Relaxed structures from a DFT study of In on B's site in free-standing monolayer h-BN

They can include metastable forms and reference structures, such as a clean host or a free molecule. Learned potentials proposed many of the starting structures, and made any amorphous part.

A slab (B80InN81), relaxed in rev-vdW-DF2:
162
Lattice="22.5838 0 0 -11.2919 19.5581 0 0 0 16" pbc="T T F"
N -2.51 10.139 6.844
N 0 10.138 6.826
N 2.51 10.139 6.844
B -1.255 10.864 6.816
B 1.255 10.864 6.816
N -3.766 12.314 6.845
N -1.256 12.314 6.794
N 1.256 12.314 6.794
N 3.766 12.314 6.844
B -2.511 13.039 6.817
B 0 13.039 6.789
B 2.511 13.039 6.817
N -2.512 14.489 6.827
N 0 14.489 6.794
N 2.512 14.489 6.827
B -1.256 15.213 6.817
B 1.256 15.213 6.817
N -1.256 16.663 6.845
N 1.256 16.663 6.845
B 10.037 0.001 6.934
B 12.547 0.001 6.934
N -3.765 7.966 6.943
N -1.255 7.964 6.926
N 1.255 7.964 6.925
N 3.765 7.966 6.942
B -5.02 8.691 6.934
B -2.51 8.69 6.899
B 0 8.689 6.887
B 2.51 8.69 6.898
B 5.02 8.691 6.933
N -5.02 10.14 6.898
N 5.02 10.14 6.897
B -6.275 10.865 6.934
B -3.766 10.865 6.858
B 3.766 10.865 6.857
B 6.275 10.865 6.933
N -6.275 12.314 6.944
N 6.275 12.314 6.943
B -5.021 13.039 6.9
B 5.021 13.039 6.9
N -5.022 14.489 6.927
N 5.022 14.489 6.927
B -3.767 15.214 6.889
B 3.767 15.214 6.889
N -3.767 16.663 6.927
N 3.767 16.663 6.927
B -2.511 17.387 6.9
B 0 17.387 6.858
B 2.511 17.387 6.901
N -2.51 18.836 6.943
N 0 18.836 6.898
N 2.51 18.836 6.944
B 7.529 0.002 7.033
B 15.055 0.002 7.034
N 10.035 1.45 6.971
N 12.548 1.45 6.972
B 8.779 2.173 7.024
B 11.292 2.173 6.977
B 13.805 2.173 7.024
N 8.781 3.622 7.035
N 11.292 3.622 6.996
N 13.803 3.622 7.036
B 10.036 4.346 7.009
B 12.547 4.346 7.01
N 7.527 5.794 7.034
N 10.037 5.795 7.008
N 12.547 5.795 7.008
N 15.057 5.794 7.035
B -3.766 6.52 7.033
B -1.256 6.518 7.04
B 1.256 6.518 7.04
B 3.766 6.52 7.032
B 6.271 6.516 7.023
B 8.782 6.519 7.009
B 11.292 6.519 7.004
B 13.802 6.519 7.01
B 16.312 6.516 7.024
N 6.273 7.966 6.97
N 8.783 7.968 6.996
N 11.292 7.968 7.008
N 13.801 7.968 6.996
N 16.31 7.966 6.971
B 7.528 8.692 6.976
B 10.037 8.693 7.01
B 12.546 8.693 7.01
B 15.056 8.692 6.977
N 7.53 10.142 6.971
N 10.038 10.143 7.035
N 12.546 10.143 7.036
N 15.054 10.142 6.971
B 8.784 10.869 7.024
B 13.799 10.869 7.024
B -7.529 13.037 7.034
B 7.529 13.037 7.034
B -6.275 15.211 7.042
B 6.275 15.211 7.042
B -5.019 17.386 7.042
B 5.019 17.386 7.042
N 7.523 1.45 7.075
N 15.061 1.45 7.076
B 7.526 4.345 7.072
B 15.058 4.345 7.073
N -2.513 5.798 7.094
N 0 5.797 7.118
N 2.513 5.798 7.093
N 5.017 5.79 7.074
N 17.567 5.79 7.075
B 11.292 10.868 7.073
N 8.786 12.318 7.075
N 13.798 12.318 7.076
N -7.527 14.482 7.096
N 7.527 14.482 7.096
N -6.272 16.66 7.119
N 6.272 16.66 7.12
N -5.014 18.836 7.095
N 5.014 18.836 7.096
B 6.268 2.173 7.184
B 16.316 2.173 7.186
N 6.272 3.621 7.155
N 16.312 3.621 7.157
B 5.016 4.341 7.184
B 17.568 4.341 7.185
N 11.292 12.316 7.157
B 10.04 13.044 7.186
B 12.544 13.044 7.186
B 5.036 0.001 7.281
B 17.548 0.001 7.282
N 5.016 1.451 7.335
N 17.567 1.451 7.336
N 3.765 3.619 7.334
N 18.819 3.619 7.335
B -2.519 4.361 7.281
B 0 4.364 7.347
B 2.519 4.361 7.28
N 10.04 14.488 7.336
N 12.544 14.488 7.336
B -8.775 15.197 7.282
B 8.775 15.197 7.282
B -7.513 17.376 7.348
B 7.513 17.376 7.349
B 3.759 2.17 7.505
B 18.825 2.17 7.506
N -1.271 3.659 7.453
N 1.271 3.659 7.453
B 11.292 15.218 7.507
N -8.759 16.628 7.454
N 8.759 16.628 7.455
N -7.488 18.83 7.454
N 7.488 18.83 7.455
N 2.523 1.456 7.857
N 20.061 1.456 7.858
B -1.279 2.279 7.914
B 1.279 2.279 7.914
N 11.292 16.645 7.858
B -9.957 17.311 7.915
B 9.958 17.311 7.915
B -8.679 19.526 7.914
B 8.679 19.526 7.915
N 0 1.809 8.374
N -9.725 18.654 8.374
N 9.726 18.654 8.374
In 0 0 9.211

A slab (B80InN81, charge -1, net moment 1 μB), relaxed in rev-vdW-DF2:
162
Lattice="22.5838 0 0 -11.2919 19.5581 0 0 0 16" pbc="T T F"
N -2.51 10.14 6.722
N 0 10.139 6.703
N 2.51 10.14 6.722
B -3.765 10.865 6.736
B -1.255 10.864 6.696
B 1.255 10.864 6.696
B 3.765 10.865 6.735
N -3.765 12.315 6.722
N -1.255 12.314 6.674
N 1.255 12.314 6.674
N 3.765 12.315 6.722
B -2.511 13.04 6.695
B 0 13.039 6.67
B 2.511 13.04 6.695
N -2.511 14.488 6.703
N 0 14.488 6.673
N 2.511 14.488 6.702
B -1.256 15.213 6.694
B 1.256 15.213 6.694
N -1.256 16.662 6.72
N 1.256 16.662 6.719
B 0 17.386 6.733
B 10.035 0 6.805
B 12.549 0 6.805
N 10.035 1.449 6.841
N 12.548 1.449 6.841
B 11.292 2.171 6.848
N -3.764 7.967 6.815
N -1.255 7.965 6.793
N 1.255 7.965 6.793
N 3.764 7.967 6.815
N 6.272 7.967 6.844
N 16.312 7.967 6.845
B -5.017 8.691 6.809
B -2.508 8.688 6.773
B 0 8.687 6.759
B 2.508 8.688 6.772
B 5.017 8.691 6.808
N -5.019 10.141 6.774
N 5.019 10.141 6.774
N 7.529 10.143 6.845
N 15.055 10.143 6.846
B -6.274 10.868 6.81
B 6.274 10.868 6.809
N -6.274 12.315 6.816
N 6.274 12.315 6.815
B -5.022 13.042 6.773
B 5.022 13.042 6.772
N -5.021 14.489 6.793
N 5.021 14.489 6.792
B -3.768 15.214 6.758
B 3.768 15.214 6.758
N -3.766 16.662 6.792
N 3.767 16.662 6.791
B -2.513 17.386 6.771
B 2.513 17.386 6.77
N -2.51 18.834 6.812
N 0 18.834 6.77
N 2.511 18.834 6.812
B 7.523 -0.001 6.897
B 15.061 -0.001 6.896
N 7.523 1.448 6.938
N 15.061 1.448 6.938
B 8.776 2.171 6.892
B 13.808 2.171 6.892
N 8.781 3.621 6.904
N 11.292 3.621 6.867
N 13.803 3.621 6.905
B 7.522 4.343 6.941
B 10.035 4.344 6.881
B 12.549 4.344 6.882
B 15.062 4.343 6.941
N -2.511 5.796 6.95
N 2.511 5.796 6.95
N 5.016 5.791 6.939
N 7.526 5.794 6.906
N 10.037 5.795 6.88
N 12.547 5.795 6.881
N 15.058 5.794 6.907
N 17.568 5.791 6.94
B -3.761 6.516 6.899
B -1.253 6.513 6.896
B 1.253 6.513 6.896
B 3.761 6.516 6.899
B 6.268 6.515 6.894
B 8.78 6.518 6.883
B 11.292 6.519 6.878
B 13.804 6.518 6.883
B 16.316 6.515 6.895
N 8.782 7.968 6.87
N 11.292 7.969 6.882
N 13.802 7.968 6.871
B 7.527 8.693 6.851
B 10.037 8.695 6.884
B 12.547 8.695 6.884
B 15.057 8.693 6.852
N 10.038 10.143 6.908
N 12.546 10.143 6.909
B 8.784 10.872 6.896
B 11.292 10.873 6.944
B 13.8 10.872 6.897
N 8.785 12.319 6.941
N 13.799 12.319 6.942
B -7.53 13.043 6.9
B 7.53 13.043 6.9
B -6.278 15.216 6.897
B 6.278 15.216 6.896
B -5.025 17.387 6.896
B 5.025 17.387 6.895
N -5.017 18.834 6.949
N 5.017 18.834 6.948
B 6.261 2.169 7.042
B 16.323 2.169 7.042
N 6.271 3.621 7.018
N 16.313 3.621 7.018
B 5.009 4.338 7.043
B 17.575 4.338 7.043
N 0 5.795 6.959
N 11.292 12.317 7.021
B 10.04 13.051 7.045
B 12.544 13.051 7.046
N -7.527 14.485 6.951
N 7.528 14.485 6.951
N -6.273 16.661 6.96
N 6.273 16.661 6.959
B -2.508 4.348 7.12
B 2.508 4.348 7.12
B -8.78 15.212 7.122
B 8.78 15.212 7.121
B -6.273 19.556 7.12
B 6.273 19.556 7.119
N 5.016 1.449 7.175
N 17.568 1.449 7.175
N 3.763 3.619 7.176
N 18.821 3.619 7.175
B 0 4.347 7.161
N 10.039 14.49 7.177
N 12.545 14.49 7.178
B -7.527 17.385 7.162
B 7.527 17.385 7.161
B 3.746 2.163 7.335
B 18.837 2.163 7.334
N -1.265 3.645 7.258
N 1.265 3.645 7.258
B 11.292 15.232 7.336
N -8.768 16.64 7.26
N 8.768 16.64 7.259
N -7.503 18.832 7.259
N 7.503 18.832 7.258
N 2.521 1.456 7.645
N 20.063 1.456 7.644
N 11.292 16.647 7.646
B -1.249 2.233 7.687
B 1.249 2.233 7.687
B -9.982 17.36 7.689
B 9.982 17.36 7.688
B -8.733 19.523 7.688
B 8.733 19.523 7.688
N 0 1.707 8.095
N -9.813 18.705 8.096
N 9.813 18.704 8.096
In 0 0 9.33

A slab (B80InN81, charge -2), relaxed in rev-vdW-DF2:
162
Lattice="22.5838 0 0 -11.2919 19.5581 0 0 0 16" pbc="T T F"
N -1.255 12.314 6.542
N 1.255 12.314 6.541
B 0 13.038 6.542
N -1.254 7.966 6.638
N 1.254 7.966 6.638
B -2.507 8.687 6.624
B 0 8.686 6.607
B 2.507 8.687 6.623
N -5.019 10.141 6.637
N -2.509 10.14 6.579
N 0 10.14 6.557
N 2.509 10.14 6.577
N 5.019 10.141 6.634
B -3.764 10.865 6.6
B -1.255 10.863 6.555
B 1.255 10.863 6.555
B 3.764 10.865 6.599
N -3.765 12.315 6.594
N 3.765 12.315 6.593
B -2.511 13.04 6.57
B 2.511 13.04 6.569
N -2.51 14.488 6.583
N 0 14.487 6.553
N 2.51 14.488 6.583
B -3.769 15.214 6.643
B -1.257 15.212 6.577
B 1.257 15.212 6.577
B 3.769 15.214 6.643
N -1.255 16.66 6.605
N 1.255 16.66 6.605
B 0 17.384 6.618
N 10.035 1.447 6.713
N 12.549 1.447 6.714
B 11.292 2.17 6.717
N 11.292 3.62 6.729
B 10.034 4.343 6.742
B 12.55 4.343 6.742
N 10.036 5.794 6.737
N 12.548 5.794 6.737
B -1.252 6.509 6.742
B 1.252 6.509 6.741
B 3.757 6.512 6.748
B 6.265 6.513 6.747
B 8.778 6.518 6.739
B 11.292 6.519 6.736
B 13.806 6.518 6.74
B 16.319 6.513 6.75
N -3.763 7.967 6.666
N 3.763 7.967 6.663
N 6.271 7.967 6.698
N 8.782 7.969 6.728
N 11.292 7.969 6.742
N 13.802 7.969 6.729
N 16.312 7.967 6.7
B -5.016 8.69 6.666
B 5.016 8.69 6.663
B 7.525 8.694 6.71
B 10.036 8.697 6.747
B 12.548 8.697 6.748
B 15.059 8.694 6.713
N 7.528 10.144 6.711
N 15.056 10.144 6.713
B -6.274 10.869 6.68
B 6.274 10.869 6.678
N -6.274 12.316 6.694
N 6.274 12.316 6.692
B -5.022 13.043 6.653
B 5.022 13.043 6.651
N -5.02 14.488 6.678
N 5.02 14.488 6.677
N -3.765 16.66 6.678
N 3.765 16.66 6.678
B -2.515 17.385 6.656
B 2.515 17.385 6.657
N -2.51 18.833 6.694
N 0 18.833 6.652
N 2.51 18.833 6.695
B -1.258 19.556 6.685
B 1.258 19.556 6.685
N 7.523 1.447 6.809
N 15.061 1.447 6.81
B 8.773 2.168 6.761
B 13.811 2.168 6.762
N 8.78 3.62 6.765
N 13.804 3.62 6.767
B 7.518 4.34 6.799
B 15.066 4.34 6.801
N -2.509 5.796 6.798
N 0 5.795 6.801
N 2.509 5.796 6.797
N 5.015 5.791 6.789
N 7.525 5.793 6.759
N 15.059 5.793 6.762
N 17.569 5.791 6.792
B -3.757 6.512 6.75
N 10.037 10.144 6.777
N 12.547 10.144 6.778
B 8.783 10.876 6.769
B 11.292 10.878 6.819
B 13.8 10.876 6.771
N 8.784 12.319 6.822
N 13.8 12.319 6.823
B -7.53 13.048 6.785
B 7.53 13.048 6.784
N -7.526 14.486 6.841
N 7.526 14.486 6.84
B -6.28 15.219 6.785
B 6.28 15.219 6.785
N -6.272 16.66 6.845
N 6.272 16.66 6.845
B -5.028 17.386 6.782
B 5.028 17.386 6.782
N -5.017 18.832 6.831
N 5.017 18.832 6.832
B -3.773 19.555 6.777
B 3.773 19.555 6.778
B 6.254 2.165 6.909
B 16.329 2.165 6.911
N 6.27 3.62 6.876
N 16.314 3.62 6.878
B 5.002 4.334 6.898
B 17.582 4.334 6.9
N 11.292 12.318 6.903
B 10.04 13.059 6.931
B 12.544 13.059 6.931
N 5.016 1.448 7.041
N 17.568 1.448 7.042
N 3.761 3.62 7.027
N 18.822 3.62 7.029
B -2.499 4.34 6.972
B 0 4.337 7.004
B 2.499 4.34 6.971
B -8.783 15.223 7.011
B 8.783 15.223 7.011
B -7.535 17.389 7.041
B 7.535 17.389 7.041
B -6.283 19.553 6.997
B 6.283 19.553 6.998
N -1.262 3.64 7.102
N 1.262 3.64 7.102
N 10.038 14.49 7.064
N 12.546 14.49 7.064
N -8.77 16.645 7.139
N 8.77 16.645 7.139
N -7.508 18.832 7.129
N 7.508 18.831 7.13
B 3.735 2.157 7.194
B 18.849 2.157 7.195
B 11.292 15.245 7.222
N 2.52 1.457 7.489
N 20.064 1.457 7.49
B -1.227 2.208 7.53
B 1.227 2.208 7.53
N 11.292 16.649 7.512
B -8.768 19.52 7.544
B 8.768 19.52 7.545
B -9.995 17.394 7.555
B 9.995 17.394 7.555
N 0 1.662 7.922
N -9.856 18.733 7.937
N 9.856 18.733 7.938
In 0 0.013 9.459
